Relaxed structures: amorphous SiO2/HfO2 with an oxide layer of 50% In and 50% P

Each slab has the added oxide between SiO2 below and HfO2 above. Learned potentials melted, quenched and relaxed it. DFT then relaxed only its middle, for up to 12 steps.

A slab (Hf24In4O112P4Si24), relaxed in r2SCAN:
168
Lattice="10.5 0 0 0 10.5 0 0 0 30" pbc="T T F"
O 3.78 10.468 5.473
O 1.109 0.936 5.552
O 6.567 9.819 5.732
O 9.047 0.356 5.763
O 8.426 7.992 5.89
Si 2.573 0.771 6.233
Si 8.095 9.594 6.264
Si 10.237 1.318 6.387
O 10.096 2.97 6.397
O 6.473 6.124 6.389
Si 5.128 10.182 6.397
O 3.135 2.263 6.571
O 8.878 5.301 6.636
Si 7.968 6.648 6.746
O 5.051 3.951 6.917
O 5.435 1.147 7.079
O 4.681 8.892 7.282
Si 4.541 2.48 7.367
Si 9.962 4.317 7.359
Si 5.628 5.337 7.54
O 0.673 5.413 7.639
O 2.347 10.496 7.668
O 10.433 0.871 7.942
O 8.275 9.634 7.877
O 4.578 6.407 8.147
O 2.32 7.533 8.057
O 7.896 7.128 8.315
Si 3.906 7.888 8.296
Si 0.96 6.769 8.533
O 10.276 7.886 8.52
O 6.603 4.826 8.738
Si 1.273 0.52 8.773
O 9.624 3.639 8.806
Si 8.754 8.41 8.829
O 4.354 2.448 8.974
O 1.84 1.871 9.465
O 4.259 8.507 9.718
O 1.151 9.951 9.975
Si 3.201 2.495 10.083
O 1.434 6.429 10.069
Si 6.658 5.066 10.343
O 8.33 8.756 10.348
Si 9.31 3.687 10.397
O 2.757 3.98 10.581
O 5.982 6.524 10.604
O 8.227 4.867 10.701
O 8.882 2.222 10.939
Si 4.969 7.73 10.922
O 0.139 4.096 11.172
O 5.87 4.048 11.336
O 3.74 1.705 11.401
Si 1.955 6.937 11.536
Si 1.062 9.794 11.616
Si 1.611 4.177 11.741
O 5.9 8.812 11.674
Si 7.505 9.148 11.706
O 3.628 7.25 11.763
O 0.985 8.172 11.887
O 10.242 0.137 12.007
O 7.679 0.203 12.06
Si 9 1.156 12.18
O 1.801 5.615 12.453
O 2.317 10.233 12.489
O 1.858 2.968 12.797
Si 3.29 2.189 12.878
O 8.069 8.173 12.87
Si 5.769 4.091 12.975
O 4.366 3.347 13.365
O 5.768 5.606 13.485
O 9.117 1.94 13.583
O 6.991 3.317 13.664
In 4.729 7.167 14.003
O 9.241 4.545 14.076
O 3.254 1.302 14.239
O 9.492 6.986 14.348
Si 8.408 3.13 14.437
O 2.715 7.447 14.419
P 8.46 8.229 14.397
In 2.885 9.665 14.401
O 4.933 9.098 14.571
O 9.169 9.434 14.808
P 9.69 5.629 15.092
O 7.194 7.817 15.184
O 0.674 5.411 15.344
In 3.574 2.653 15.731
O 5.665 2.376 15.851
O 8.482 3.011 16.026
O 1.538 10.188 15.977
Hf 2.369 6.327 16.082
O 3.392 4.595 16.178
O 8.856 5.649 16.343
O 6.929 0.151 16.373
Hf 5.851 8.817 16.511
O 4.52 0.236 16.58
O 1.014 7.801 16.609
P 5.834 1.138 16.683
O 4.189 7.506 16.666
P 1.191 9.223 17.092
O 3.258 2.255 17.778
Hf 9.058 3.917 17.799
O 7.316 8.354 17.964
O 0.137 2.788 18.124
O 2.443 9.262 18.113
O 0.034 9.513 18.063
O 5.768 1.515 18.196
O 2.367 6.027 18.18
In 3.655 4.181 18.462
O 10.233 5.67 18.454
O 4.995 9.208 18.525
O 4.912 5.807 18.572
Hf 3.81 0.497 18.696
O 7.735 5.467 18.708
Hf 8.803 7.153 18.724
Hf 3.74 7.492 18.811
O 7.954 2.944 19.095
O 2.181 0.654 19.81
Hf 0.799 2.349 19.91
O 2.211 3.965 19.921
Hf 1.063 5.716 19.917
Hf 6.266 5.711 20.012
Hf 6.516 9.112 19.969
Hf 0.964 9.412 20.004
O 7.541 0.232 20.111
Hf 6.628 1.97 20.054
O 2.236 7.627 20.15
O 5.359 3.856 20.322
O 7.594 7.424 20.332
O 10.196 7.621 20.251
O 4.907 0.544 20.404
O 5.028 7.467 20.446
O 10.301 0.508 20.483
O 10.258 4.036 20.521
O 0.915 2.235 22.09
O 6.168 2.236 22.096
O 0.918 5.731 22.088
O 6.167 5.737 22.096
O 0.917 9.232 22.09
O 6.17 9.232 22.094
O 3.642 2.238 22.292
O 8.888 2.236 22.284
O 3.64 5.739 22.29
O 8.89 5.739 22.283
O 3.64 9.24 22.292
O 8.892 9.236 22.284
Hf 4.756 0.488 22.583
Hf 10.005 0.488 22.572
Hf 4.756 3.99 22.581
Hf 10.005 3.987 22.57
Hf 4.754 7.49 22.582
Hf 10.006 7.487 22.571
Hf 2.169 2.237 23.676
Hf 7.422 2.235 23.678
Hf 2.168 5.735 23.676
Hf 7.423 5.737 23.677
Hf 2.167 9.236 23.678
Hf 7.424 9.234 23.678
O 0.876 0.487 24.045
O 0.875 3.988 24.044
O 0.874 7.487 24.045
O 3.316 0.488 24.107
O 6.13 0.486 24.053
O 8.571 0.486 24.099
O 3.316 3.987 24.104
O 6.128 3.99 24.053
O 8.569 3.987 24.096
O 3.314 7.487 24.105
O 6.128 7.492 24.052
O 8.571 7.485 24.101

A slab (Hf24In4O112P4Si24), relaxed in r2SCAN:
168
Lattice="10.5 0 0 0 10.5 0 0 0 30" pbc="T T F"
O 0.8 4.905 5.436
O 2.121 7.28 5.42
O 3.674 9.359 5.725
O 4.831 1.484 5.83
O 0.813 2.128 5.782
O 10.127 7.461 5.791
O 3.021 3.514 5.897
Si 0.868 6.426 6.004
O 6.137 9.443 6.061
Si 1.425 3.586 6.185
O 0.05 10.174 6.194
Si 4.831 10.38 6.304
Si 3.241 7.932 6.392
Si 4.372 2.923 6.585
O 5.405 4.219 6.57
O 4.287 6.705 6.576
Si 9.913 8.779 6.745
O 6.742 6.724 6.813
Si 0.687 0.964 6.931
O 8.355 8.876 6.975
Si 6.857 8.357 7.057
Si 5.452 5.758 7.183
O 1.055 6.288 7.622
O 2.126 0.716 7.674
O 1.073 3.748 7.76
O 2.691 8.242 7.909
O 4.603 10.493 7.896
O 4.023 2.496 8.128
O 10.264 1.556 8.155
O 0.096 8.623 8.207
Si 3.498 0.993 8.526
Si 1.317 7.613 8.512
O 6.269 8.581 8.542
O 5.309 5.519 8.79
Si 0.381 2.865 8.914
O 9.524 3.638 9.462
O 1.677 7.403 10.029
O 3.379 0.792 10.102
O 1.453 2.786 10.106
O 6.836 3.834 10.065
Si 5.335 4.51 10.072
Si 6.319 8.778 10.159
O 3.993 3.624 10.278
Si 8.321 3.295 10.472
O 7.473 9.811 10.586
O 8.293 1.73 10.739
O 4.892 9.291 10.772
Si 2.529 3.629 11.003
O 6.64 7.407 11.018
Si 4.439 0.288 11.226
O 5.784 1.193 11.212
O 2.042 5.138 11.272
Si 1.376 6.62 11.398
Si 7.324 0.663 11.494
O 5.201 5.297 11.483
O 10.289 6.521 11.468
O 8.739 4.005 11.938
Si 5.861 6.591 12.176
O 2.589 2.86 12.413
O 2.113 7.506 12.552
O 3.718 0.479 12.667
In 8.953 6.474 12.899
O 7.594 0.547 13.036
O 4.72 7.318 12.998
O 6.922 5.857 13.203
Si 3.401 1.898 13.416
O 10.055 2.3 13.442
P 9.213 3.534 13.386
O 8.301 8.293 13.595
Si 3.244 7.284 13.702
O 4.713 2.631 13.943
O 9.842 4.823 13.946
In 6.046 4.079 13.972
O 7.919 3.202 14.178
O 2.888 5.89 14.415
O 10.049 9.892 14.529
O 10.341 7.364 14.554
In 8.72 1.007 14.677
O 2.41 1.526 14.704
P 9.369 8.555 14.673
O 3.384 8.46 14.817
In 1.076 5.718 15.315
O 1.331 3.661 15.464
O 5.969 8.537 15.718
P 1.594 2.245 15.811
O 6.024 4.506 15.96
Si 4.372 8.633 16.1
O 8.641 8.579 16.058
O 0.299 1.459 16.171
O 7.741 0.938 16.462
Si 7.188 8.2 16.728
O 4.092 10.092 16.725
P 5.193 3.992 17.1
O 0.542 6.348 17.123
O 7.293 6.635 17.084
O 2.331 2.105 17.178
O 5.149 2.476 17.169
O 4.143 7.44 17.179
O 3.866 4.679 17.284
Hf 3.988 1 18.069
O 7.088 9.045 18.124
Hf 7.704 0.652 18.331
Hf 0.502 1.115 18.257
O 9.258 2.074 18.512
O 5.958 4.472 18.465
O 9.592 10.114 18.506
O 2.237 0.065 18.73
O 9.249 4.747 18.672
Hf 4.173 6.279 18.766
O 5.685 0.373 18.927
Hf 7.569 5.964 18.907
Hf 0.334 6.149 18.984
O 2.285 5.48 19.116
O 6.003 7.04 19.619
O 8.977 7.179 19.563
O 0.881 2.521 19.686
O 3.94 2.51 19.706
O 3.725 7.951 19.742
O 0.834 7.926 19.814
O 7.37 2.221 19.994
Hf 5.731 9.071 20.033
Hf 9.266 3.364 20.074
Hf 2.37 3.803 20.215
Hf 9.499 9.004 20.177
Hf 2.315 9.249 20.244
Hf 5.764 3.328 20.285
O 7.491 4.71 20.648
O 7.604 9.835 20.609
O 0.445 4.797 20.701
O 4.22 4.88 20.663
O 4.109 10.174 20.769
O 0.517 10.268 20.762
O 2.316 3.654 22.314
O 5.813 3.656 22.316
O 9.315 3.651 22.318
O 2.315 8.902 22.33
O 5.814 8.904 22.33
O 9.314 8.9 22.328
O 2.316 0.929 22.517
O 5.818 0.929 22.519
O 9.316 0.923 22.522
O 2.315 6.181 22.515
O 5.82 6.181 22.519
O 9.317 6.179 22.515
Hf 0.566 5.066 22.8
Hf 4.066 5.069 22.8
Hf 7.568 5.066 22.803
Hf 0.567 10.314 22.813
Hf 4.066 10.316 22.813
Hf 7.565 10.314 22.815
Hf 2.317 2.405 23.899
Hf 5.816 2.404 23.9
Hf 9.317 2.4 23.902
Hf 2.316 7.647 23.909
Hf 5.818 7.649 23.911
Hf 9.318 7.647 23.909
O 0.567 1.256 24.331
O 4.067 1.258 24.33
O 7.566 1.255 24.335
O 0.569 3.695 24.27
O 4.062 3.697 24.27
O 7.562 3.693 24.272
O 0.566 6.5 24.331
O 4.066 6.502 24.329
O 7.572 6.5 24.333
O 0.566 8.942 24.285
O 4.065 8.942 24.285
O 7.561 8.941 24.286

A slab (Hf24In4O112P4Si24), relaxed in r2SCAN:
168
Lattice="10.5 0 0 0 10.5 0 0 0 30" pbc="T T F"
O 8.537 1.519 5.372
O 7.627 9.33 5.409
O 7.318 6.586 5.474
O 8.149 4.062 5.647
O 9.685 7.836 5.604
O 0.241 3.421 5.715
O 1.026 5.926 5.878
Si 9.214 2.897 6.031
O 5.529 4.662 6.019
Si 8.112 7.9 6.039
Si 7.677 0.293 6.103
Si 7.079 5.138 6.209
O 2.837 4.144 6.266
O 6.146 0.677 6.536
Si 1.261 4.443 6.516
Si 0.442 7.311 6.457
O 1.574 8.473 6.723
Si 4.309 4.074 6.945
O 4.557 2.524 7.257
O 8.451 0.153 7.521
O 9.367 2.627 7.629
O 7.882 7.853 7.66
O 7.405 5.312 7.8
Si 5.653 1.527 7.856
O 10.353 6.924 7.908
O 3.285 7.091 8.021
O 0.984 4.418 8.136
Si 2.449 8.462 8.106
Si 8.473 1.536 8.389
O 4.376 4.827 8.379
O 7.002 2.208 8.459
O 3.362 9.729 8.454
Si 7.291 6.694 8.649
O 5.745 7.101 8.797
Si 4.351 6.326 8.955
O 5.206 0.692 9.154
Si 0.234 7.407 9.437
O 1.475 8.419 9.378
Si 3.842 0.094 9.74
Si 0.652 4.509 9.713
O 8.992 1.212 9.856
O 2.798 1.271 10.003
O 7.938 6.487 10.087
O 0.713 6.068 10.197
O 9.702 4.056 10.32
O 9.712 8.324 10.303
O 1.726 3.591 10.468
O 3.856 6.051 10.451
Si 1.989 2.116 11.105
O 4.117 9.797 11.128
Si 9.506 1.223 11.37
O 0.61 1.285 11.359
Si 7.511 6.449 11.659
O 5.95 6.705 11.798
Si 9.407 8.742 11.825
Si 9.306 4.064 11.918
Si 4.377 6.315 11.947
O 9.015 10.29 11.992
O 8.955 2.499 12.224
O 8.013 5.012 12.202
O 3.47 7.583 12.384
O 8.334 7.66 12.393
O 2.75 2.333 12.481
Si 3.826 9.14 12.582
O 0.027 4.682 12.838
O 0.214 8.457 12.807
O 4.192 5.171 13.045
O 2.505 9.779 13.289
O 5.112 9.181 13.572
In 2.052 3.708 13.748
In 0.225 6.425 14.006
Si 1.117 9.318 13.952
O 0.299 0.147 14.406
O 2.075 5.596 14.598
O 6.048 6.746 14.647
O 0.641 2.607 14.828
Si 5.343 8.2 14.878
O 3.864 3.449 14.963
Hf 4.475 5.563 15.062
O 1.103 8.165 15.07
O 3.88 7.587 15.315
P 0.537 1.266 15.518
O 9.327 6.539 15.556
O 5.238 1.567 15.921
O 6.063 9.073 16.007
P 4.707 2.954 16.14
O 1.84 0.861 16.223
O 5.765 4.089 16.281
In 2.15 6.931 16.436
O 9.854 1.222 16.46
O 8.789 4.405 16.745
P 9.621 5.706 16.811
O 0.609 5.535 16.997
O 3.611 5.533 17.018
Hf 5.841 0.073 17.215
O 3.809 2.98 17.416
O 7.457 1.01 17.579
In 2.345 1.615 18.087
O 2.485 8.132 18.076
O 4.013 0.302 18.165
O 9 6.316 18.157
Hf 7.414 4.611 18.267
Hf 9.19 1.36 18.423
O 5.884 5.962 18.573
O 0.495 2.457 18.668
Hf 4.134 4.664 18.791
O 5.835 3.372 18.946
O 10.053 10.165 18.992
O 5.988 9.714 19.087
O 8.34 3.106 19.263
P 2.347 7.448 19.441
O 1.001 6.748 19.522
O 2.675 3.666 19.749
O 3.499 6.484 19.733
O 2.365 0.73 20.08
Hf 4.119 10.151 20.052
O 7.756 5.331 20.244
Hf 9.54 6.575 20.251
O 7.838 0.965 20.399
O 7.81 7.838 20.427
O 2.475 8.67 20.422
Hf 0.94 3.159 20.51
Hf 6.087 6.529 20.491
Hf 0.728 10.05 20.535
Hf 6.738 2.675 20.561
Hf 7.1 9.665 20.714
O 5.214 1.153 20.96
O 5.195 4.784 21.011
O 10.335 4.77 20.98
O 5.234 8.472 21.038
O 10.483 1.367 21.102
O 10.227 8.329 21.1
O 1.153 3.026 22.685
O 6.401 3.031 22.664
O 1.152 6.531 22.688
O 6.399 6.535 22.667
O 1.153 10.033 22.686
O 6.398 10.042 22.663
O 3.872 3.033 22.869
O 9.126 3.028 22.872
O 3.869 6.535 22.865
O 9.127 6.532 22.875
O 3.87 10.034 22.866
O 9.126 10.031 22.87
Hf 4.989 1.284 23.147
Hf 4.988 4.784 23.148
Hf 4.987 8.286 23.146
Hf 10.244 1.28 23.167
Hf 10.241 4.78 23.17
Hf 10.242 8.282 23.169
Hf 2.408 3.03 24.267
Hf 7.649 3.029 24.253
Hf 2.408 6.532 24.267
Hf 7.649 6.533 24.254
Hf 2.408 10.032 24.268
Hf 7.649 10.033 24.252
O 1.113 1.284 24.644
O 6.357 1.289 24.624
O 1.111 4.782 24.644
O 6.356 4.786 24.621
O 1.112 8.284 24.645
O 6.357 8.291 24.617
O 3.557 1.281 24.685
O 8.799 1.279 24.686
O 3.555 4.784 24.682
O 8.795 4.779 24.685
O 3.556 8.282 24.684
O 8.796 8.283 24.687

A slab (Hf24In4O112P4Si24), relaxed in r2SCAN:
168
Lattice="10.5 0 0 0 10.5 0 0 0 29" pbc="T T F"
O 0.289 7.352 5.018
O 8.168 8.371 5.017
O 5.524 9.154 5.148
O 7.539 0.433 5.177
O 8.546 5.795 5.226
O 2.95 8.216 5.223
O 7.878 3.098 5.552
Si 9.219 7.242 5.551
Si 7.068 9.426 5.618
O 3.415 0.221 5.879
O 9.895 1.526 5.945
O 10.325 4.081 5.923
Si 1.636 7.568 5.945
Si 4.06 9.236 5.878
Si 8.732 4.411 6.045
Si 8.265 1.59 6.054
O 1.94 2.366 6.072
Si 0.412 2.685 6.488
O 2.099 6.208 6.717
Si 2.875 1.327 6.923
O 1.203 8.597 7.134
O 9.375 7.399 7.169
O 7.112 9.356 7.25
O 4.313 8.902 7.429
O 7.849 1.303 7.632
O 4.19 2.051 7.568
O 8.316 4.594 7.589
Si 10.303 8.498 7.932
O 9.588 9.929 7.882
O 1.874 0.763 8.113
O 0.317 2.795 8.117
O 5.764 4.244 8.118
O 3.12 4.274 8.143
Si 2.657 5.803 8.192
Si 8.041 10.284 8.218
Si 4.426 3.384 8.471
O 3.954 6.67 8.648
Si 7.19 4.741 8.667
Si 3.933 8.278 8.913
Si 0.896 1.645 9.093
O 7.253 6.259 9.237
O 1.53 6.051 9.325
O 10.427 8.095 9.497
O 2.439 8.539 9.526
O 7.55 10.062 9.694
O 7.391 3.711 9.934
O 10.132 1.1 9.991
O 4.778 3.196 10.127
Si 1.318 7.487 10.074
O 1.984 2.091 10.195
O 4.828 8.746 10.191
Si 6.068 3.853 10.915
Si 7.302 6.383 10.874
Si 7.512 9.533 11.215
O 5.965 5.454 11.262
O 7.347 7.929 11.317
O 3.613 0.255 11.396
Si 2.369 1.259 11.536
O 8.642 5.712 11.466
Si 10.002 0.759 11.601
O 1.378 7.301 11.648
Si 4.669 9.546 11.637
O 8.903 10.094 11.841
O 6.163 10.155 11.865
O 1.046 0.436 12.025
O 6.774 3.199 12.262
In 8.899 3.974 12.339
O 2.707 2.583 12.425
O 9.507 2.005 12.558
O 4.192 8.634 12.933
Si 0.895 7.196 13.188
O 0.159 5.671 13.335
O 10.346 8.347 13.519
O 4.751 3.222 13.551
P 3.389 2.576 13.818
Si 6.305 3.375 13.887
O 3.539 1.148 14.266
O 2.073 7.035 14.257
O 9.534 3.855 14.389
O 6.75 4.762 14.389
P 4.794 8.421 14.437
O 5.455 7.059 14.499
O 5.791 9.569 14.523
O 6.997 2.146 14.636
O 2.638 3.357 14.825
P 10.095 5.266 14.764
Hf 9.337 1.715 14.959
O 8.967 6.231 15.067
O 0.615 1.163 15.234
O 8.44 0.008 15.264
In 9.378 8.585 15.274
O 3.725 8.547 15.594
In 6.188 0.554 15.8
O 0.69 5.228 15.796
In 6.867 6.179 15.943
Hf 2.396 1.557 16.166
Hf 2.197 7.118 16.238
O 0.611 8.222 16.54
O 7.891 8.043 16.558
O 4.314 0.948 16.742
O 9.053 2.613 16.803
O 2.058 2.984 17.311
O 7.083 4.134 17.351
O 2.096 0.065 17.537
O 6.885 1.58 17.498
O 5.695 6.285 17.611
O 5.947 9.67 17.63
P 7.793 2.845 17.672
O 2.229 5.731 17.74
O 9.588 5.332 17.948
Hf 3.991 9.861 17.965
O 9.545 10.265 18.006
Hf 0.744 4.228 18.082
O 2.839 8.167 18.241
Hf 7.792 9.227 18.192
Hf 0.8 9.307 18.41
Hf 5.907 5.078 19.128
O 0.209 2.691 19.2
O 8.081 2.671 19.172
O 5.339 3.151 19.255
O 8.161 7.853 19.403
O 0.587 7.661 19.495
Hf 9.629 1.22 19.644
Hf 5.968 1.395 19.594
Hf 9.385 6.344 19.597
Hf 2.421 6.561 19.583
O 4.411 0.114 19.753
O 7.662 0.151 19.921
O 0.878 5.205 19.969
O 4.135 5.562 20
O 7.692 5.251 20.065
O 0.642 10.434 20.055
O 2.476 1.261 21.7
O 5.973 1.258 21.699
O 9.476 1.256 21.699
O 2.469 6.51 21.695
O 5.976 6.507 21.696
O 9.478 6.507 21.697
O 2.474 3.983 21.89
O 5.976 3.982 21.89
O 9.475 3.978 21.886
O 2.476 9.235 21.891
O 5.975 9.231 21.888
O 9.475 9.231 21.887
Hf 0.724 5.101 22.178
Hf 4.225 5.099 22.178
Hf 7.727 5.098 22.179
Hf 7.726 10.349 22.181
Hf 0.726 10.351 22.182
Hf 4.226 10.352 22.183
Hf 2.475 2.516 23.283
Hf 5.975 2.514 23.282
Hf 9.475 2.514 23.281
Hf 2.474 7.764 23.279
Hf 5.975 7.764 23.278
Hf 9.475 7.763 23.279
O 4.221 6.474 23.646
O 7.727 6.472 23.649
O 0.725 1.223 23.654
O 4.226 1.224 23.655
O 7.725 1.222 23.65
O 0.723 3.665 23.708
O 4.224 3.666 23.708
O 7.727 3.665 23.709
O 0.725 6.472 23.652
O 0.724 8.915 23.708
O 4.226 8.914 23.708
O 7.724 8.913 23.707

A slab (Hf24In4O112P4Si24), relaxed in r2SCAN:
168
Lattice="10.5 0 0 0 10.5 0 0 0 30" pbc="T T F"
O 8.62 4.161 5.322
O 5.714 4.137 5.514
O 0.747 5.16 5.48
O 2.702 7.331 5.607
O 5.277 7.773 5.793
O 3.892 2.138 5.942
O 7.341 6.293 5.931
Si 7.195 4.681 5.992
Si 10.064 4.243 6.141
O 3.81 9.864 6.119
O 3.202 4.806 6.23
Si 2.022 5.938 6.196
Si 4.367 3.67 6.364
Si 3.845 8.242 6.361
O 0.061 2.708 6.49
Si 6.628 7.547 6.647
O 7.486 8.92 6.58
O 9.301 0.423 6.76
Si 3.911 0.792 6.9
Si 8.727 9.537 7.411
O 7.202 4.192 7.53
O 9.757 8.275 7.493
Si 9.943 1.676 7.615
O 9.688 4.899 7.593
O 1.394 6.51 7.579
O 2.667 0.768 7.91
O 5.21 1.019 7.896
O 4.679 3.568 7.954
O 3.847 7.892 7.965
O 6.277 7.185 8.214
Si 0.535 7.675 8.3
Si 8.517 4.153 8.45
O 1.433 8.998 8.543
O 8.979 2.593 8.566
O 0.371 0.977 8.746
Si 1.675 0.043 8.947
Si 5.148 2.332 8.882
O 8.257 10.079 8.861
Si 4.896 7.31 9.072
O 6.518 2.691 9.674
O 8.299 5.051 9.719
O 10.477 7.058 9.68
O 4.148 6.033 9.795
O 4.043 2.157 10.052
O 5.374 8.176 10.344
O 2.17 0.135 10.46
Si 8.41 10.156 10.494
O 1.76 5.636 11.008
O 9.927 9.941 11.039
O 7.86 1.049 11.137
Si 0.424 6.535 11.137
Si 7.01 2.424 11.213
Si 3.376 5.68 11.207
O 7.681 8.896 11.18
Si 8.21 5.218 11.301
Si 6.497 7.878 11.494
Si 4.141 2.617 11.604
O 7.077 6.351 11.576
O 3.811 4.197 11.72
O 7.83 3.71 11.812
O 9.677 5.712 11.808
Si 2.556 0.162 12.019
O 0.765 7.845 12.025
O 5.659 2.3 12.106
O 3.652 9.519 12.234
O 3.689 6.807 12.32
O 3.119 1.649 12.433
Si 0.062 9.264 12.38
O 5.794 8.222 12.9
O 1.22 10.3 12.896
Si 4.166 8.201 13.033
O 9.535 8.992 13.586
O 3.667 8.337 14.533
O 4.601 3.916 15.001
O 5.14 0.905 15.085
O 7.258 10.057 15.136
O 1.6 1.872 15.24
O 7.276 6.95 15.154
Hf 8.513 8.451 15.173
In 3.548 2.194 15.553
O 4.575 6.319 15.949
P 6.093 0.113 15.952
In 0.685 0.318 15.97
P 4.53 4.834 16.228
O 9.614 6.897 16.21
O 9.044 3.756 16.428
O 1.909 9.168 16.413
In 7.867 5.557 16.468
Hf 3.693 8.12 16.488
O 5.38 9.384 16.636
O 9.728 9.448 16.566
O 3.249 4.393 16.971
O 5.836 4.562 17.102
O 6.585 0.811 17.23
Hf 0.574 7.778 17.213
O 2.347 6.832 17.288
O 9.619 1.388 17.364
O 3.6 1.518 17.54
P 9.333 2.871 17.63
O 0.072 3.434 18.441
O 8.13 3.063 18.605
O 7.664 5.809 18.626
O 0.496 6.288 18.744
O 4.241 8.671 18.651
O 7.625 8.755 18.68
Hf 2.428 5.254 18.792
Hf 5.832 9.995 18.79
O 0.354 8.959 18.851
P 3.729 1.924 19.005
O 4.247 6.03 18.984
Hf 9.15 10.147 18.994
O 4.072 3.42 19.193
Hf 5.842 4.887 19.245
In 9.464 5.117 19.461
O 4.807 1.05 19.644
O 7.389 0.546 19.719
O 2.368 1.594 19.684
O 9.733 1.246 20.11
Hf 0.767 2.495 20.449
O 1.77 4.157 20.427
O 2.368 6.596 20.39
Hf 4.109 7.686 20.395
Hf 7.618 7.655 20.446
Hf 7.837 2.269 20.511
Hf 0.743 7.791 20.479
O 6.004 6.446 20.599
O 6.356 3.657 20.704
O 9.378 6.681 20.771
O 5.89 9.023 20.766
O 9.28 9.18 20.833
O 9.428 3.665 20.926
O 2.408 8.983 20.943
O 0.671 2.638 22.53
O 4.169 2.643 22.527
O 7.678 2.638 22.529
O 0.674 7.887 22.538
O 4.173 7.891 22.535
O 7.682 7.886 22.538
O 0.672 5.165 22.73
O 4.174 5.169 22.723
O 7.674 5.166 22.727
O 0.669 10.415 22.733
O 4.171 10.417 22.727
O 7.674 10.413 22.732
Hf 2.423 4.055 23.011
Hf 5.922 4.056 23.01
Hf 9.423 4.053 23.015
Hf 2.42 9.303 23.02
Hf 5.921 9.304 23.019
Hf 9.423 9.301 23.024
Hf 0.67 1.392 24.118
Hf 4.17 1.393 24.112
Hf 7.672 1.39 24.116
Hf 0.673 6.638 24.122
Hf 4.175 6.639 24.117
Hf 7.676 6.637 24.121
O 2.421 0.247 24.542
O 5.919 0.246 24.54
O 9.42 0.244 24.546
O 2.42 2.688 24.486
O 5.919 2.686 24.482
O 9.421 2.686 24.491
O 2.427 5.492 24.539
O 5.923 5.493 24.538
O 9.422 5.491 24.543
O 2.422 7.935 24.494
O 5.925 7.935 24.491
O 9.426 7.933 24.5
